Relaxed structures: TaNb11

In TaNb11, every Ta atom was replaced by Ti or Hf. Each began in the structure of TaNb11, and the atoms and the lattice relaxed within its symmetry.

TiNb11 (Immm), relaxed in PBEsol (VASP):
{"group": "Immm", "cell": {"a": 4.639, "b": 9.202, "c": 9.764}, "sites": [["Nb", "2d", 0, 0.5, 0], ["Nb", "4h", 0, 0.256, 0.5], ["Nb", "4i", 0, 0, 0.3319], ["Nb", "4j", 0, 0.5, 0.3316], ["Nb", "8l", 0, 0.251, 0.1671], ["Ti", "2a", 0, 0, 0]]}

HfNb11 (Immm), relaxed in PBEsol (VASP):
{"group": "Immm", "cell": {"a": 4.674, "b": 9.259, "c": 9.839}, "sites": [["Hf", "2a", 0, 0, 0], ["Nb", "2d", 0, 0.5, 0], ["Nb", "4h", 0, 0.2559, 0.5], ["Nb", "4i", 0, 0, 0.3349], ["Nb", "4j", 0, 0.5, 0.3258], ["Nb", "8l", 0, 0.2548, 0.1694]]}
